Relaxed structures: Pm-3m ZrRh3(100) on I41/amd BaCu2O2(001)

2 cells of ZrRh3(100) on 1 of BaCu2O2(001), with [01-1] along [100]; the film is strained by +2.6% and +2.6% in the plane and −2.5% along its normal. The learned potential PET-MAD placed the film on the substrate, for up to three pairs of terminations. DFT then relaxed up to 6 Å on each side of the interface, with the rest of the substrate held and the rest of the film rigid, and the same atoms of each slab alone.

The interface (8 Ba, 16 Cu, 16 O, 18 Rh and 6 Zr atoms), relaxed in r2SCAN+rVV10:
64
Lattice="5.6927 0 0 0 5.6927 0 0 0 43.2" pbc="T T F"
O 5.657 0.018 6.917
Cu 5.679 1.822 6.946
Ba 2.846 5.625 6.88
O 2.84 2.892 7.296
Cu 1.48 2.893 8.489
Cu 4.196 2.895 8.495
Ba 5.687 0.007 9.52
O 2.843 0.006 9.598
O 5.687 2.953 9.557
Cu 2.845 4.246 10.744
Cu 2.845 1.444 10.756
O 2.846 2.846 11.957
Ba 0 2.846 12.06
O 0 0 12.164
Cu 1.423 0 13.313
Cu 4.269 0 13.313
O 2.846 0 14.463
Ba 2.846 2.846 14.567
O 0 2.846 14.671
Cu 0 1.423 15.82
Cu 0 4.269 15.82
O 0 0 16.97
Ba 2.846 0 17.074
O 2.846 2.846 17.177
Cu 1.423 2.846 18.327
Cu 4.269 2.846 18.327
O 0 2.846 19.477
Ba 0 0 19.58
O 2.846 0 19.684
Cu 2.847 1.42 20.814
Cu 2.847 4.27 20.808
O 2.848 2.848 21.932
Ba 0.002 2.861 22.12
O 0 0.065 22.232
Cu 1.424 0.009 23.392
Cu 4.266 0.009 23.388
Ba 2.85 2.799 24.507
O 2.846 5.669 24.583
O 0.005 2.796 24.757
Cu 5.688 4.714 25.096
Zr 0.007 2.625 26.814
Zr 2.857 5.617 26.784
Rh 2.855 2.745 26.997
Rh 0.009 5.603 27.266
Rh 1.478 1.345 28.83
Rh 4.233 1.345 28.831
Rh 1.463 4.15 28.81
Rh 4.247 4.149 28.81
Zr 0.009 2.756 30.743
Zr 2.856 5.585 30.746
Rh 2.856 2.75 30.784
Rh 0.009 5.596 30.762
Rh 1.432 1.325 32.645
Rh 4.279 1.325 32.645
Rh 1.432 4.171 32.645
Rh 4.278 4.171 32.645
Zr 0.011 2.749 34.552
Rh 2.856 2.746 34.581
Rh 0.01 5.593 34.581
Zr 2.857 5.596 34.552
Rh 1.432 1.321 36.327
Rh 4.284 1.322 36.326
Rh 1.437 4.169 36.326
Rh 4.279 4.168 36.327

The strained slab of Pm-3m ZrRh3(100) alone (18 Rh and 6 Zr atoms), relaxed in r2SCAN+rVV10:
24
Lattice="5.6927 0 0 0 5.6927 0 0 0 22.4" pbc="T T F"
Rh 2.861 2.77 6.524
Rh 0.015 5.616 6.524
Zr 0.015 2.771 6.582
Zr 2.861 5.617 6.582
Rh 1.438 1.347 8.367
Rh 4.285 1.347 8.367
Rh 1.438 4.193 8.367
Rh 4.285 4.193 8.367
Zr 0.015 2.77 10.294
Rh 2.861 2.77 10.316
Rh 0.015 5.617 10.316
Zr 2.861 5.617 10.294
Rh 1.438 1.347 12.192
Rh 4.285 1.347 12.192
Rh 1.438 4.194 12.192
Rh 4.284 4.194 12.192
Zr 0.017 2.772 14.099
Rh 2.862 2.769 14.129
Rh 0.016 5.615 14.129
Zr 2.863 5.618 14.099
Rh 1.438 1.344 15.874
Rh 4.29 1.345 15.873
Rh 1.443 4.191 15.873
Rh 4.285 4.19 15.874

The interface (8 Ba, 16 Cu, 16 O, 18 Rh and 6 Zr atoms), relaxed in r2SCAN+rVV10:
64
Lattice="5.6927 0 0 0 5.6927 0 0 0 43.2" pbc="T T F"
O 5.657 0.018 6.946
Ba 2.846 5.625 6.91
Cu 5.679 1.822 6.976
O 2.84 2.892 7.326
Cu 1.48 2.893 8.519
Cu 4.196 2.895 8.525
O 2.843 0.006 9.628
Ba 5.687 0.007 9.55
O 5.687 2.953 9.587
Cu 2.845 1.444 10.786
Cu 2.845 4.246 10.774
O 2.846 2.846 11.986
Ba 0 2.846 12.09
O 0 0 12.194
Cu 1.423 0 13.343
Cu 4.269 0 13.343
O 2.846 0 14.493
Ba 2.846 2.846 14.597
O 0 2.846 14.7
Cu 0 1.423 15.85
Cu 0 4.269 15.85
O 0 0 17
Ba 2.846 0 17.104
O 2.846 2.846 17.207
Cu 1.423 2.846 18.357
Cu 4.269 2.846 18.357
O 0 2.846 19.507
Ba 0 0 19.61
O 2.846 0 19.714
Cu 2.854 1.435 20.809
Cu 2.854 4.256 20.806
O 2.859 2.846 21.933
Ba 0.006 2.846 22.153
O 0.007 0.001 22.331
Cu 4.29 0.005 23.492
Cu 1.328 0.002 23.622
Ba 2.818 2.819 24.479
O 2.868 0.095 24.627
O 0.245 2.817 24.722
Cu 5.364 4.471 25.367
Rh 3.712 0.072 26.776
Rh 0.967 0.169 26.907
Rh 0.848 2.827 26.872
Rh 3.801 2.93 27.029
Zr 2.331 4.415 28.696
Rh 5.202 4.415 28.724
Zr 5.187 1.475 28.753
Rh 2.329 1.554 28.776
Rh 0.92 2.962 30.646
Rh 3.771 2.965 30.643
Rh 0.923 0.102 30.662
Rh 3.767 0.101 30.656
Zr 5.192 1.528 32.537
Zr 2.345 4.374 32.537
Rh 2.349 1.526 32.556
Rh 5.195 4.372 32.556
Rh 0.923 0.102 34.478
Rh 3.772 0.104 34.48
Rh 3.77 2.949 34.478
Rh 0.925 2.95 34.48
Rh 2.35 1.524 36.33
Zr 5.196 1.528 36.255
Zr 2.349 4.375 36.255
Rh 5.196 4.37 36.33

The strained slab of Pm-3m ZrRh3(100) alone (18 Rh and 6 Zr atoms), relaxed in r2SCAN+rVV10:
24
Lattice="5.6927 0 0 0 5.6927 0 0 0 22.4" pbc="T T F"
Rh 0.932 0.096 6.488
Rh 3.779 0.096 6.488
Rh 0.932 2.942 6.488
Rh 3.778 2.942 6.488
Rh 2.355 1.519 8.313
Zr 5.201 1.519 8.265
Zr 2.355 4.366 8.265
Rh 5.201 4.365 8.313
Rh 0.932 0.096 10.199
Rh 3.778 0.096 10.199
Rh 0.932 2.942 10.199
Rh 3.778 2.942 10.199
Rh 2.357 1.518 12.102
Zr 5.199 1.521 12.082
Zr 2.353 4.367 12.082
Rh 5.203 4.365 12.102
Rh 0.931 0.095 14.024
Rh 3.78 0.097 14.025
Rh 0.933 2.943 14.025
Rh 3.777 2.941 14.024
Zr 5.203 1.521 15.8
Zr 2.357 4.367 15.8
Rh 2.357 1.516 15.875
Rh 5.204 4.363 15.875
